Relaxed structures from a DFT study of Cu on Pt's site in free-standing monolayer 1T-PtSe2

They can include metastable forms and reference structures, such as a clean host or a free molecule. Learned potentials proposed many of the starting structures, and made any amorphous part.

A slab (CuPt24Se50, charge -2, net moment 1 μB), relaxed in rev-vdW-DF2:
75
Lattice="18.5935 0 0 -9.2967 16.1024 0 0 0 19" pbc="T T F"
Se 16.557 1.175 8.016
Se 13.003 1.082 8.148
Se 14.861 4.301 8.148
Se 1.867 1.036 8.221
Se 5.568 1.077 8.186
Se 9.293 1.091 8.161
Se 0.004 4.277 8.161
Se 3.72 4.277 8.182
Se 7.427 4.295 8.191
Se 11.141 4.303 8.172
Se -1.868 7.512 8.165
Se 1.868 7.507 8.164
Se 5.586 7.51 8.173
Se 9.291 7.523 8.191
Se 12.998 7.509 8.161
Se -3.724 10.734 8.187
Se 0.002 10.733 8.16
Se 3.729 10.731 8.164
Se 7.453 10.743 8.182
Se 11.148 10.742 8.186
Se -5.579 13.956 8.216
Se -1.861 13.96 8.187
Se 1.857 13.964 8.165
Se 5.594 13.96 8.161
Se 9.333 13.968 8.221
Cu -0.001 0.001 9.497
Pt 11.149 0.002 9.491
Pt 14.877 0.012 9.46
Pt 1.845 3.196 9.5
Pt 5.57 3.215 9.519
Pt 9.292 3.223 9.506
Pt 13.012 3.223 9.479
Pt 16.725 3.212 9.46
Pt -0.001 6.43 9.48
Pt 3.717 6.437 9.5
Pt 7.433 6.443 9.514
Pt 11.152 6.444 9.506
Pt 14.869 6.446 9.491
Pt -5.573 9.657 9.509
Pt -1.855 9.658 9.494
Pt 1.864 9.659 9.486
Pt 5.58 9.665 9.5
Pt 9.298 9.672 9.519
Pt -7.429 12.89 9.54
Pt -3.715 12.88 9.521
Pt 0.005 12.88 9.494
Pt 3.727 12.888 9.48
Pt 7.451 12.906 9.5
Pt -5.581 16.091 9.54
Pt -1.852 16.1 9.509
Se -0.036 2.132 10.777
Se 3.702 2.143 10.838
Se 7.439 2.138 10.835
Se 11.158 2.142 10.813
Se 14.876 2.146 10.784
Se -1.851 5.36 10.814
Se 1.844 5.359 10.817
Se 5.567 5.371 10.836
Se 9.294 5.369 10.84
Se 13.02 5.368 10.813
Se -3.701 8.594 10.84
Se 0.006 8.579 10.809
Se 3.711 8.593 10.827
Se 7.429 8.596 10.836
Se 11.165 8.591 10.835
Se -1.844 11.799 10.828
Se 1.87 11.808 10.809
Se 5.577 11.826 10.817
Se 9.293 11.825 10.838
Se 0.004 15.011 10.84
Se 3.729 15.025 10.814
Se 7.431 15.067 10.777
Se -5.565 11.802 10.852
Se -3.706 15.021 10.852
Se -7.26 14.927 10.984
